Relaxed structures from a DFT study of an adlayer of CH3C on Al/Sc-terminated Al3Sc(111)

They can include metastable forms and reference structures, such as a clean host or a free molecule. Learned potentials proposed many of the starting structures, and made any amorphous part.

A slab (Al48C2H3Sc16), relaxed in rev-vdW-DF2 with the first 32 atoms held:
69
Lattice="11.5808 0 0 -5.7904 10.0292 0 0 0 25" pbc="T T F"
Sc 0 0 6
Al 2.895 0 6
Sc 5.79 0 6
Al 8.686 0 6
Al -1.448 2.507 6
Al 1.448 2.507 6
Al 4.343 2.507 6
Al 7.238 2.507 6
Sc -2.895 5.015 6
Al 0 5.015 6
Sc 2.895 5.015 6
Al 5.79 5.015 6
Al -4.343 7.522 6
Al -1.448 7.522 6
Al 1.448 7.522 6
Al 4.343 7.522 6
Al 1.448 0.836 8.364
Al 4.343 0.836 8.364
Al 7.238 0.836 8.364
Al 10.133 0.836 8.364
Sc 0 3.343 8.364
Al 2.895 3.343 8.364
Sc 5.79 3.343 8.364
Al 8.686 3.343 8.364
Al -1.448 5.85 8.364
Al 1.448 5.85 8.364
Al 4.343 5.85 8.364
Al 7.238 5.85 8.364
Sc -2.895 8.358 8.364
Al 0 8.358 8.364
Sc 2.895 8.358 8.364
Al 5.79 8.358 8.364
Sc 2.88 1.669 10.703
Sc 8.675 1.688 10.748
Al 7.201 4.164 10.746
Sc 0.007 6.695 10.723
Al -0.003 1.698 10.755
Al 5.774 1.71 10.77
Al -1.437 4.183 10.76
Al 1.402 4.161 10.779
Al 4.357 4.154 10.767
Al -2.89 6.709 10.766
Al 2.901 6.718 10.774
Sc 5.795 6.675 10.751
Al -4.325 9.186 10.752
Al -1.489 9.172 10.774
Al 1.471 9.192 10.77
Al 4.308 9.178 10.778
Sc 0.002 0.004 13.057
Al -1.346 2.514 13.144
Sc 2.877 5.012 13.06
Sc 8.611 4.978 13.133
Sc -0.012 10.019 13.055
Al 4.326 2.504 13.228
Al -0.003 4.992 13.248
Al -4.293 7.612 13.154
Al -2.895 10.014 13.243
Al 7.202 2.441 13.277
Al 1.437 2.515 13.254
Al 5.713 5.017 13.263
Al -1.462 7.538 13.26
Al 1.456 7.538 13.273
Al 4.32 7.521 13.276
Al 2.873 10.007 13.263
C 7.159 4.14 14.423
C 6.762 3.916 15.874
H 5.814 3.358 16.007
H 7.541 3.352 16.414
H 6.642 4.877 16.403

A slab (Al48C2H3Sc16), relaxed in rev-vdW-DF2 with the first 32 atoms held:
69
Lattice="11.5808 0 0 -5.7904 10.0292 0 0 0 25" pbc="T T F"
Sc 0 0 6
Al 2.895 0 6
Sc 5.79 0 6
Al 8.686 0 6
Al -1.448 2.507 6
Al 1.448 2.507 6
Al 4.343 2.507 6
Al 7.238 2.507 6
Sc -2.895 5.015 6
Al 0 5.015 6
Sc 2.895 5.015 6
Al 5.79 5.015 6
Al -4.343 7.522 6
Al -1.448 7.522 6
Al 1.448 7.522 6
Al 4.343 7.522 6
Al 1.448 0.836 8.364
Al 4.343 0.836 8.364
Al 7.238 0.836 8.364
Al 10.133 0.836 8.364
Sc 0 3.343 8.364
Al 2.895 3.343 8.364
Sc 5.79 3.343 8.364
Al 8.686 3.343 8.364
Al -1.448 5.85 8.364
Al 1.448 5.85 8.364
Al 4.343 5.85 8.364
Al 7.238 5.85 8.364
Sc -2.895 8.358 8.364
Al 0 8.358 8.364
Sc 2.895 8.358 8.364
Al 5.79 8.358 8.364
Sc 2.899 1.67 10.703
Al 5.783 1.701 10.75
Al -1.431 4.172 10.746
Al 7.209 4.171 10.75
Sc 5.794 6.684 10.703
Al 1.461 9.183 10.746
Al -0.02 1.706 10.803
Sc 8.672 1.679 10.758
Al 1.424 4.164 10.761
Al 4.378 4.159 10.753
Al -2.902 6.733 10.768
Sc 0.001 6.686 10.768
Al 2.896 6.714 10.761
Al -4.337 9.19 10.768
Al -1.492 9.176 10.768
Al 4.303 9.193 10.803
Sc 5.78 0 13.035
Sc -2.9 5.023 13.035
Sc 2.902 5.011 13.044
Sc 11.566 0.008 13.147
Al 1.506 2.542 13.171
Al 4.368 2.523 13.243
Al 7.185 2.538 13.168
Al 5.79 4.985 13.243
Al -4.308 7.525 13.248
Al 4.342 7.454 13.171
Al -2.88 9.998 13.248
Al -0.009 4.955 13.262
Al -1.468 7.534 13.28
Al 1.494 7.559 13.262
Al 8.614 0.001 13.401
Al 10.096 2.568 13.401
C 10.031 0.895 14.435
H -5.546 9.887 15.29
C 10.86 0.416 15.585
H -0.344 1.233 16.221
H 4.55 9.711 16.221

A slab (Al48C2H3Sc16), relaxed in rev-vdW-DF2 with the first 32 atoms held:
69
Lattice="11.5808 0 0 -5.7904 10.0292 0 0 0 25" pbc="T T F"
Sc 0 0 6
Al 2.895 0 6
Sc 5.79 0 6
Al 8.686 0 6
Al -1.448 2.507 6
Al 1.448 2.507 6
Al 4.343 2.507 6
Al 7.238 2.507 6
Sc -2.895 5.015 6
Al 0 5.015 6
Sc 2.895 5.015 6
Al 5.79 5.015 6
Al -4.343 7.522 6
Al -1.448 7.522 6
Al 1.448 7.522 6
Al 4.343 7.522 6
Al 1.448 0.836 8.364
Al 4.343 0.836 8.364
Al 7.238 0.836 8.364
Al 10.133 0.836 8.364
Sc 0 3.343 8.364
Al 2.895 3.343 8.364
Sc 5.79 3.343 8.364
Al 8.686 3.343 8.364
Al -1.448 5.85 8.364
Al 1.448 5.85 8.364
Al 4.343 5.85 8.364
Al 7.238 5.85 8.364
Sc -2.895 8.358 8.364
Al 0 8.358 8.364
Sc 2.895 8.358 8.364
Al 5.79 8.358 8.364
Sc 2.899 1.688 10.749
Sc 8.691 1.668 10.703
Al 4.368 4.164 10.743
Sc -0.014 6.694 10.719
Sc 5.777 6.675 10.749
Al -0.005 1.701 10.76
Al 5.801 1.706 10.769
Al -1.414 4.164 10.768
Al 1.423 4.178 10.771
Al 7.214 4.152 10.769
Al -2.907 6.717 10.774
Al 2.884 6.707 10.771
Al -4.32 9.18 10.77
Al -1.48 9.188 10.774
Al 1.477 9.172 10.768
Al 4.315 9.184 10.76
Sc 11.573 0.005 13.056
Sc -2.877 5.01 13.055
Sc 2.967 4.973 13.135
Sc 0.013 10.016 13.055
Al -1.436 2.524 13.247
Al 1.348 2.506 13.164
Al 7.262 2.493 13.232
Al 4.295 7.609 13.164
Al 2.887 10.011 13.247
Al 4.374 2.44 13.266
Al -0.008 4.994 13.251
Al 5.864 5.022 13.266
Al -4.322 7.528 13.277
Al -1.452 7.524 13.278
Al 1.461 7.54 13.251
Al -2.89 10.008 13.277
C 4.425 4.131 14.415
C 4.819 3.905 15.866
H 5.774 3.362 16.002
H 4.044 3.325 16.398
H 4.918 4.866 16.4

A slab (Al48C2H3Sc16), relaxed in rev-vdW-DF2 with the first 32 atoms held:
69
Lattice="11.5808 0 0 -5.7904 10.0292 0 0 0 25" pbc="T T F"
Sc 0 0 6
Al 2.895 0 6
Sc 5.79 0 6
Al 8.686 0 6
Al -1.448 2.507 6
Al 1.448 2.507 6
Al 4.343 2.507 6
Al 7.238 2.507 6
Sc -2.895 5.015 6
Al 0 5.015 6
Sc 2.895 5.015 6
Al 5.79 5.015 6
Al -4.343 7.522 6
Al -1.448 7.522 6
Al 1.448 7.522 6
Al 4.343 7.522 6
Al 1.448 0.836 8.364
Al 4.343 0.836 8.364
Al 7.238 0.836 8.364
Al 10.133 0.836 8.364
Sc 0 3.343 8.364
Al 2.895 3.343 8.364
Sc 5.79 3.343 8.364
Al 8.686 3.343 8.364
Al -1.448 5.85 8.364
Al 1.448 5.85 8.364
Al 4.343 5.85 8.364
Al 7.238 5.85 8.364
Sc -2.895 8.358 8.364
Al 0 8.358 8.364
Sc 2.895 8.358 8.364
Al 5.79 8.358 8.364
Al -0.004 1.696 10.75
Sc 2.88 1.671 10.699
Sc 8.673 1.683 10.747
Al -1.439 4.175 10.746
Sc -0.002 6.691 10.734
Al -4.327 9.187 10.747
Al 5.774 1.713 10.774
Al 1.399 4.161 10.778
Al 4.36 4.153 10.769
Al 7.207 4.167 10.76
Al -2.898 6.71 10.754
Al 2.898 6.717 10.773
Sc 5.788 6.675 10.75
Al -1.491 9.171 10.774
Al 1.469 9.191 10.769
Al 4.309 9.179 10.771
Sc 0.006 0.007 13.048
Al -1.332 2.517 13.124
Sc 2.878 5.013 13.055
Sc 8.672 5.013 13.124
Al -4.286 7.625 13.131
Sc -0.011 10.015 13.051
Al 4.31 2.492 13.219
Al -2.892 10.018 13.243
Al 1.44 2.516 13.251
Al 0.015 4.994 13.271
Al 5.695 5.017 13.333
Al -1.454 7.55 13.279
Al 1.459 7.536 13.283
Al 4.321 7.527 13.275
Al 2.876 10.004 13.265
Al 7.192 2.421 13.353
C 7.124 4.119 14.344
H -2.713 5.137 15.289
C 7.893 4.572 15.546
H 8.25 3.747 16.183
H 7.351 5.295 16.174

A slab (Al48C2H3Sc16), relaxed in rev-vdW-DF2 with the first 32 atoms held:
69
Lattice="11.5808 0 0 -5.7904 10.0292 0 0 0 25" pbc="T T F"
Sc 0 0 6
Al 2.895 0 6
Sc 5.79 0 6
Al 8.686 0 6
Al -1.448 2.507 6
Al 1.448 2.507 6
Al 4.343 2.507 6
Al 7.238 2.507 6
Sc -2.895 5.015 6
Al 0 5.015 6
Sc 2.895 5.015 6
Al 5.79 5.015 6
Al -4.343 7.522 6
Al -1.448 7.522 6
Al 1.448 7.522 6
Al 4.343 7.522 6
Al 1.448 0.836 8.364
Al 4.343 0.836 8.364
Al 7.238 0.836 8.364
Al 10.133 0.836 8.364
Sc 0 3.343 8.364
Al 2.895 3.343 8.364
Sc 5.79 3.343 8.364
Al 8.686 3.343 8.364
Al -1.448 5.85 8.364
Al 1.448 5.85 8.364
Al 4.343 5.85 8.364
Al 7.238 5.85 8.364
Sc -2.895 8.358 8.364
Al 0 8.358 8.364
Sc 2.895 8.358 8.364
Al 5.79 8.358 8.364
Sc 2.895 1.686 10.704
Sc 8.68 1.685 10.702
Al -2.896 6.713 10.747
Al 2.888 6.718 10.749
Sc 5.788 6.682 10.729
Al -0.003 1.683 10.789
Al 5.788 1.714 10.758
Al -1.422 4.16 10.764
Al 1.411 4.159 10.773
Al 4.362 4.171 10.754
Al 7.211 4.168 10.756
Sc -0.005 6.695 10.759
Al -4.32 9.173 10.806
Al -1.477 9.189 10.762
Al 1.461 9.191 10.751
Al 4.308 9.17 10.81
Sc 5.786 0.009 13.044
Sc -2.899 5.021 13.046
Sc 2.895 5.023 13.043
Al 2.938 0.041 13.188
Al 8.621 0.04 13.173
Al 7.219 2.527 13.248
Al -1.436 2.552 13.236
Al 5.782 4.968 13.191
Al -1.49 7.55 13.241
Al 1.496 7.556 13.238
Sc 5.787 9.984 13.176
Al 1.44 2.542 13.252
Al 4.359 2.538 13.252
Al -0.006 4.988 13.258
Al -4.291 7.52 13.294
Al 4.293 7.513 13.312
C 5.801 8.32 14.46
C 5.81 7.813 15.892
H 5.811 6.709 15.99
H 4.928 8.181 16.445
H 6.701 8.18 16.431

A slab (Al48C6H9Sc16), relaxed in rev-vdW-DF2 with the first 32 atoms held:
79
Lattice="11.5808 0 0 -5.7904 10.0292 0 0 0 25" pbc="T T F"
Sc 0 0 6
Al 2.895 0 6
Sc 5.79 0 6
Al 8.686 0 6
Al -1.448 2.507 6
Al 1.448 2.507 6
Al 4.343 2.507 6
Al 7.238 2.507 6
Sc -2.895 5.015 6
Al 0 5.015 6
Sc 2.895 5.015 6
Al 5.79 5.015 6
Al -4.343 7.522 6
Al -1.448 7.522 6
Al 1.448 7.522 6
Al 4.343 7.522 6
Al 1.448 0.836 8.364
Al 4.343 0.836 8.364
Al 7.238 0.836 8.364
Al 10.133 0.836 8.364
Sc 0 3.343 8.364
Al 2.895 3.343 8.364
Sc 5.79 3.343 8.364
Al 8.686 3.343 8.364
Al -1.448 5.85 8.364
Al 1.448 5.85 8.364
Al 4.343 5.85 8.364
Al 7.238 5.85 8.364
Sc -2.895 8.358 8.364
Al 0 8.358 8.364
Sc 2.895 8.358 8.364
Al 5.79 8.358 8.364
Sc 2.895 1.692 10.665
Sc 8.704 1.698 10.721
Al -1.412 4.164 10.748
Al 1.42 4.168 10.747
Sc 5.748 6.693 10.727
Al -4.337 9.185 10.692
Al 0.013 1.699 10.769
Al 5.797 1.663 10.771
Al 4.379 4.154 10.759
Al 7.216 4.17 10.767
Al -2.926 6.721 10.809
Sc -0.044 6.688 10.818
Al 2.864 6.711 10.754
Al -1.488 9.19 10.797
Al 1.481 9.171 10.798
Al 4.327 9.207 10.774
Sc 2.899 5.006 13.03
Al 2.975 0.273 13.072
Al 7.196 2.463 13.134
Sc -2.817 4.889 13.128
Sc -5.604 9.91 13.143
Al 8.805 0.009 13.238
Al 1.445 2.564 13.158
Al 7.069 7.283 13.174
Al 4.228 7.529 13.207
Sc 0.05 9.945 13.161
Al 10.21 2.372 13.284
Al 4.41 2.535 13.283
Al 5.785 4.913 13.307
Al 0.081 4.974 13.306
Al 1.485 7.498 13.313
Al -1.856 7.802 13.368
C -3.659 8.831 14.092
C -1.367 4.073 14.428
C -0.153 8.18 14.364
C -3.821 8.992 15.611
C -0.093 7.665 15.8
C -1.012 3.785 15.883
H 0.126 6.582 15.88
H -4.755 9.542 15.869
H 0.004 3.367 16.03
H -3.888 8.025 16.139
H -2.999 9.571 16.068
H -1.72 3.064 16.327
H -1.043 7.831 16.34
H 0.698 8.181 16.374
H -1.072 4.701 16.495

A slab (Al48C6H9Sc16), relaxed in rev-vdW-DF2 with the first 32 atoms held:
79
Lattice="11.5808 0 0 -5.7904 10.0292 0 0 0 25" pbc="T T F"
Sc 0 0 6
Al 2.895 0 6
Sc 5.79 0 6
Al 8.686 0 6
Al -1.448 2.507 6
Al 1.448 2.507 6
Al 4.343 2.507 6
Al 7.238 2.507 6
Sc -2.895 5.015 6
Al 0 5.015 6
Sc 2.895 5.015 6
Al 5.79 5.015 6
Al -4.343 7.522 6
Al -1.448 7.522 6
Al 1.448 7.522 6
Al 4.343 7.522 6
Al 1.448 0.836 8.364
Al 4.343 0.836 8.364
Al 7.238 0.836 8.364
Al 10.133 0.836 8.364
Sc 0 3.343 8.364
Al 2.895 3.343 8.364
Sc 5.79 3.343 8.364
Al 8.686 3.343 8.364
Al -1.448 5.85 8.364
Al 1.448 5.85 8.364
Al 4.343 5.85 8.364
Al 7.238 5.85 8.364
Sc -2.895 8.358 8.364
Al 0 8.358 8.364
Sc 2.895 8.358 8.364
Al 5.79 8.358 8.364
Sc 8.67 1.643 10.74
Al -0.012 1.689 10.701
Sc 2.904 1.673 10.666
Al -2.898 6.727 10.742
Sc 5.813 6.69 10.736
Al -1.478 9.188 10.738
Al 1.448 9.166 10.746
Al 5.782 1.722 10.766
Al -1.435 4.154 10.801
Al 1.425 4.173 10.797
Al 4.343 4.184 10.75
Al 7.211 4.167 10.761
Sc -0.031 6.669 10.797
Al 2.876 6.74 10.826
Al -4.32 9.195 10.768
Al 4.343 9.178 10.776
Al 1.696 2.45 13.049
Sc -0.011 10.022 13.021
Al 5.731 4.969 13.145
Sc 8.606 5.143 13.116
Al -2.861 9.995 13.149
Sc -0.016 0.222 13.152
Al 9.848 2.494 13.192
Sc 2.901 5.074 13.162
Al -1.465 7.589 13.245
Al 4.414 7.614 13.221
Al 2.828 9.89 13.23
Al 4.393 2.533 13.266
Al 7.144 2.545 13.305
Al -4.423 7.665 13.295
Al 1.344 7.515 13.423
Al -0.015 4.562 13.569
C 0.035 2.424 14.119
C 1.249 5.792 14.414
C -2.937 6.796 14.417
H 3.164 5.029 15.315
C 0.078 2.02 15.598
C 2.121 5.43 15.593
H 0.006 0.909 15.728
C -2.88 7.268 15.862
H -2.917 8.369 15.985
H 1.017 2.306 16.101
H -0.762 2.432 16.182
H 1.707 4.631 16.227
H 2.365 6.291 16.236
H -1.95 6.924 16.35
H -3.72 6.851 16.445

A slab (Al48C6H9Sc16), relaxed in rev-vdW-DF2 with the first 32 atoms held:
79
Lattice="11.5808 0 0 -5.7904 10.0292 0 0 0 25" pbc="T T F"
Sc 0 0 6
Al 2.895 0 6
Sc 5.79 0 6
Al 8.686 0 6
Al -1.448 2.507 6
Al 1.448 2.507 6
Al 4.343 2.507 6
Al 7.238 2.507 6
Sc -2.895 5.015 6
Al 0 5.015 6
Sc 2.895 5.015 6
Al 5.79 5.015 6
Al -4.343 7.522 6
Al -1.448 7.522 6
Al 1.448 7.522 6
Al 4.343 7.522 6
Al 1.448 0.836 8.364
Al 4.343 0.836 8.364
Al 7.238 0.836 8.364
Al 10.133 0.836 8.364
Sc 0 3.343 8.364
Al 2.895 3.343 8.364
Sc 5.79 3.343 8.364
Al 8.686 3.343 8.364
Al -1.448 5.85 8.364
Al 1.448 5.85 8.364
Al 4.343 5.85 8.364
Al 7.238 5.85 8.364
Sc -2.895 8.358 8.364
Al 0 8.358 8.364
Sc 2.895 8.358 8.364
Al 5.79 8.358 8.364
Sc 2.899 1.665 10.684
Al -1.45 4.194 10.733
Al -2.896 6.694 10.736
Al -4.33 9.193 10.739
Al -1.496 9.174 10.749
Al 4.309 9.182 10.747
Al 0.008 1.676 10.751
Al 5.779 1.717 10.772
Sc 8.689 1.684 10.824
Al 1.381 4.164 10.807
Al 4.338 4.166 10.768
Al 7.181 4.16 10.761
Sc -0.002 6.705 10.753
Al 2.877 6.718 10.805
Sc 5.79 6.683 10.754
Al 1.466 9.193 10.757
Sc 5.74 -0.001 13.029
Al -1.301 2.613 13.112
Sc 2.842 4.993 13.136
Sc 8.595 4.974 13.125
Al -4.244 7.594 13.062
Sc 5.682 9.985 13.129
Al 1.448 2.423 13.167
Al 4.322 2.483 13.243
Al 4.433 7.417 13.168
Al -1.508 7.558 13.17
Al -2.916 10.006 13.249
Al 7.195 2.434 13.345
Al 5.711 4.974 13.27
Al 2.781 10.027 13.307
Al -0.072 5.05 13.399
Al 1.358 7.594 13.461
C 7.158 4.151 14.439
C 4.155 8.981 14.35
C 1.36 5.912 14.458
H 3.113 4.767 15.26
C 2.184 5.37 15.584
C 6.751 3.977 15.896
C 3.965 8.836 15.856
H 5.787 3.45 16.039
H 2.935 8.555 16.146
H 1.639 4.648 16.212
H 2.612 6.151 16.232
H 4.638 8.071 16.283
H 6.658 4.956 16.399
H 4.184 9.783 16.382
H 7.512 3.405 16.455

A slab (Al48C6H9Sc16), relaxed in rev-vdW-DF2 with the first 32 atoms held:
79
Lattice="11.5808 0 0 -5.7904 10.0292 0 0 0 25" pbc="T T F"
Sc 0 0 6
Al 2.895 0 6
Sc 5.79 0 6
Al 8.686 0 6
Al -1.448 2.507 6
Al 1.448 2.507 6
Al 4.343 2.507 6
Al 7.238 2.507 6
Sc -2.895 5.015 6
Al 0 5.015 6
Sc 2.895 5.015 6
Al 5.79 5.015 6
Al -4.343 7.522 6
Al -1.448 7.522 6
Al 1.448 7.522 6
Al 4.343 7.522 6
Al 1.448 0.836 8.364
Al 4.343 0.836 8.364
Al 7.238 0.836 8.364
Al 10.133 0.836 8.364
Sc 0 3.343 8.364
Al 2.895 3.343 8.364
Sc 5.79 3.343 8.364
Al 8.686 3.343 8.364
Al -1.448 5.85 8.364
Al 1.448 5.85 8.364
Al 4.343 5.85 8.364
Al 7.238 5.85 8.364
Sc -2.895 8.358 8.364
Al 0 8.358 8.364
Sc 2.895 8.358 8.364
Al 5.79 8.358 8.364
Al -0.011 1.672 10.747
Sc 2.881 1.678 10.69
Al -1.457 4.182 10.745
Al 7.193 4.174 10.747
Al -2.883 6.71 10.744
Sc -0.01 6.682 10.69
Al -4.324 9.206 10.738
Al 4.31 9.178 10.747
Al 5.791 1.713 10.813
Sc 8.672 1.672 10.826
Al 1.38 4.149 10.769
Al 4.348 4.173 10.75
Al 2.882 6.711 10.758
Sc 5.787 6.693 10.792
Al -1.479 9.183 10.793
Al 1.47 9.189 10.809
Sc 2.862 5.009 13.042
Al -1.343 2.579 13.071
Sc 8.61 5.018 13.118
Al -4.215 7.606 13.057
Sc 5.743 9.979 13.118
Sc 5.796 0.019 13.172
Al 4.239 2.548 13.17
Al 1.41 7.438 13.186
Al -1.463 7.537 13.245
Al -2.906 10.013 13.238
Al 1.419 2.525 13.263
Al -0.012 4.996 13.27
Al 5.704 5.029 13.286
Al 4.305 7.453 13.287
Al 8.741 0.089 13.535
Al 7.329 2.526 13.528
C 7.26 0.856 14.516
C 7.169 4.314 14.481
C 4.417 9.079 14.483
H -0.352 9.878 15.316
C 6.405 0.377 15.646
C 6.777 4.134 15.941
C 4.056 8.825 15.939
H 5.801 3.633 16.096
H 3.132 8.232 16.087
H 6.031 1.191 16.287
H 1.105 9.65 16.28
H 6.708 5.114 16.446
H 4.866 8.271 16.447
H 7.534 3.544 16.487
H 3.922 9.773 16.489

A slab (Al48C8H12Sc16), relaxed in rev-vdW-DF2 with the first 32 atoms held:
84
Lattice="11.5808 0 0 -5.7904 10.0292 0 0 0 25" pbc="T T F"
Sc 0 0 6
Al 2.895 0 6
Sc 5.79 0 6
Al 8.686 0 6
Al -1.448 2.507 6
Al 1.448 2.507 6
Al 4.343 2.507 6
Al 7.238 2.507 6
Sc -2.895 5.015 6
Al 0 5.015 6
Sc 2.895 5.015 6
Al 5.79 5.015 6
Al -4.343 7.522 6
Al -1.448 7.522 6
Al 1.448 7.522 6
Al 4.343 7.522 6
Al 1.448 0.836 8.364
Al 4.343 0.836 8.364
Al 7.238 0.836 8.364
Al 10.133 0.836 8.364
Sc 0 3.343 8.364
Al 2.895 3.343 8.364
Sc 5.79 3.343 8.364
Al 8.686 3.343 8.364
Al -1.448 5.85 8.364
Al 1.448 5.85 8.364
Al 4.343 5.85 8.364
Al 7.238 5.85 8.364
Sc -2.895 8.358 8.364
Al 0 8.358 8.364
Sc 2.895 8.358 8.364
Al 5.79 8.358 8.364
Sc 2.862 1.719 10.736
Sc 8.676 1.69 10.72
Al -1.445 4.177 10.698
Sc -0.016 6.697 10.723
Al 2.901 6.675 10.721
Sc 5.784 6.696 10.713
Al -4.338 9.201 10.698
Al -0.013 1.704 10.796
Al 5.782 1.653 10.788
Al 4.378 4.145 10.789
Al 1.401 4.187 10.809
Al 7.208 4.167 10.766
Al -2.905 6.703 10.779
Al -1.476 9.203 10.779
Al 1.465 9.18 10.768
Al 4.313 9.191 10.792
Al 2.931 0.277 13.064
Sc -2.768 4.846 13.103
Sc 2.944 5.001 13.107
Al 1.653 7.612 13.144
Sc -5.621 9.893 13.134
Al 10.076 2.327 13.177
Al 7.153 2.437 13.215
Al 5.872 4.898 13.224
Al 7.088 7.253 13.216
Al 4.332 7.521 13.205
Al -1.892 7.774 13.249
Sc 0.034 9.866 13.197
Al 2.991 10.004 13.316
Al 4.348 2.499 13.438
Al 1.063 2.847 13.478
Al -0.069 5.695 13.466
C -0.768 3.959 14.15
C -3.633 8.825 14.106
C -0.107 7.74 14.196
C 2.753 3.236 14.405
H 2.95 5.298 15.274
H 0.005 9.514 15.546
C 2.842 4.19 15.572
C -0.036 8.382 15.583
C -3.76 8.95 15.633
C -1.075 3.899 15.667
H -2.117 4.217 15.892
H -4.754 9.356 15.921
H -0.985 2.88 16.086
H 0.872 8.1 16.143
H -3.015 9.636 16.072
H 3.726 4.029 16.211
H 1.946 4.192 16.214
H -3.676 7.979 16.154
H -0.912 8.164 16.216
H -0.422 4.556 16.268

A slab (Al48C8H12Sc16), relaxed in rev-vdW-DF2 with the first 32 atoms held:
84
Lattice="11.5808 0 0 -5.7904 10.0292 0 0 0 25" pbc="T T F"
Sc 0 0 6
Al 2.895 0 6
Sc 5.79 0 6
Al 8.686 0 6
Al -1.448 2.507 6
Al 1.448 2.507 6
Al 4.343 2.507 6
Al 7.238 2.507 6
Sc -2.895 5.015 6
Al 0 5.015 6
Sc 2.895 5.015 6
Al 5.79 5.015 6
Al -4.343 7.522 6
Al -1.448 7.522 6
Al 1.448 7.522 6
Al 4.343 7.522 6
Al 1.448 0.836 8.364
Al 4.343 0.836 8.364
Al 7.238 0.836 8.364
Al 10.133 0.836 8.364
Sc 0 3.343 8.364
Al 2.895 3.343 8.364
Sc 5.79 3.343 8.364
Al 8.686 3.343 8.364
Al -1.448 5.85 8.364
Al 1.448 5.85 8.364
Al 4.343 5.85 8.364
Al 7.238 5.85 8.364
Sc -2.895 8.358 8.364
Al 0 8.358 8.364
Sc 2.895 8.358 8.364
Al 5.79 8.358 8.364
Sc 2.895 1.649 10.704
Al -1.441 4.21 10.744
Al 4.331 4.167 10.749
Al -2.902 6.698 10.742
Sc 5.794 6.669 10.684
Al -1.492 9.169 10.742
Al 4.322 9.197 10.707
Al 0.013 1.674 10.77
Al 5.777 1.699 10.763
Sc 8.697 1.715 10.768
Al 1.377 4.168 10.829
Al 7.178 4.157 10.767
Sc 0.011 6.728 10.793
Al 2.899 6.711 10.804
Al -4.337 9.179 10.756
Al 1.482 9.204 10.809
Al 4.309 2.558 13.115
Sc 2.835 4.981 13.15
Sc 8.618 4.984 13.132
Al 4.526 7.337 13.073
Al -4.284 7.574 13.07
Sc -0.157 10.018 13.117
Al 8.557 0.254 13.207
Al 1.432 2.392 13.207
Al -1.279 2.624 13.156
Al -1.506 7.502 13.225
Sc 5.593 9.936 13.155
Al 2.744 0.005 13.285
Al 7.114 2.492 13.329
Al 5.717 4.963 13.282
Al -0.04 5.122 13.414
Al 1.832 7.764 13.586
C 3.714 8.793 14.127
C 1.402 6.048 14.425
C -1.565 9.157 14.419
C 7.186 4.177 14.451
H 3.023 4.755 15.298
C 2.166 5.467 15.59
C 4.108 8.975 15.597
H 5.035 9.596 15.706
C 6.789 4.005 15.91
C -1.964 8.869 15.857
H -2.948 8.37 15.967
H 5.809 3.509 16.062
H 4.34 8.027 16.111
H 1.546 4.831 16.243
H 2.67 6.22 16.217
H 3.34 9.505 16.188
H -1.22 8.214 16.345
H 6.735 4.983 16.423
H -2.009 9.8 16.449
H 7.538 3.403 16.455

A slab (Al48C8H12Sc16), relaxed in rev-vdW-DF2 with the first 32 atoms held:
84
Lattice="11.5808 0 0 -5.7904 10.0292 0 0 0 25" pbc="T T F"
Sc 0 0 6
Al 2.895 0 6
Sc 5.79 0 6
Al 8.686 0 6
Al -1.448 2.507 6
Al 1.448 2.507 6
Al 4.343 2.507 6
Al 7.238 2.507 6
Sc -2.895 5.015 6
Al 0 5.015 6
Sc 2.895 5.015 6
Al 5.79 5.015 6
Al -4.343 7.522 6
Al -1.448 7.522 6
Al 1.448 7.522 6
Al 4.343 7.522 6
Al 1.448 0.836 8.364
Al 4.343 0.836 8.364
Al 7.238 0.836 8.364
Al 10.133 0.836 8.364
Sc 0 3.343 8.364
Al 2.895 3.343 8.364
Sc 5.79 3.343 8.364
Al 8.686 3.343 8.364
Al -1.448 5.85 8.364
Al 1.448 5.85 8.364
Al 4.343 5.85 8.364
Al 7.238 5.85 8.364
Sc -2.895 8.358 8.364
Al 0 8.358 8.364
Sc 2.895 8.358 8.364
Al 5.79 8.358 8.364
Sc 2.872 1.715 10.731
Sc 8.675 1.688 10.714
Al -1.452 4.189 10.687
Sc -0.023 6.729 10.73
Sc 5.781 6.703 10.714
Al -4.347 9.204 10.687
Al -0.01 1.711 10.804
Al 5.788 1.673 10.75
Al 1.418 4.183 10.785
Al 4.374 4.154 10.802
Al 7.216 4.177 10.777
Al -2.905 6.726 10.805
Al 2.893 6.688 10.75
Al -1.477 9.198 10.785
Al 1.479 9.169 10.802
Al 4.321 9.191 10.777
Al 2.927 0.218 13.003
Al 0.032 5.233 13.003
Sc 2.913 4.988 13.142
Sc 0.018 10.002 13.142
Al 10.042 2.218 13.187
Al 7.144 2.491 13.18
Sc -2.727 4.818 13.156
Al 5.865 4.922 13.242
Al 7.146 7.233 13.188
Al 4.249 7.506 13.18
Sc -5.622 9.833 13.155
Al 2.97 9.937 13.241
Al 4.33 2.509 13.42
Al 1.435 7.524 13.42
Al 1.096 2.712 13.521
Al -1.798 7.727 13.52
C -0.78 3.822 14.093
C -3.674 8.836 14.094
C 2.764 3.211 14.435
C -0.13 8.225 14.434
H 5.813 0.263 15.301
H 2.916 5.279 15.299
C -1.152 4.095 15.551
C 2.829 4.17 15.597
H -2.181 4.543 15.64
C -4.042 9.108 15.554
C -0.065 9.183 15.598
H -5.071 9.556 15.646
H -0.486 4.819 16.049
H -3.374 9.831 16.049
H -1.198 3.181 16.169
H 3.712 4.026 16.24
H 1.929 4.159 16.233
H -4.085 8.193 16.171
H 0.819 9.038 16.24
H -0.964 9.172 16.234
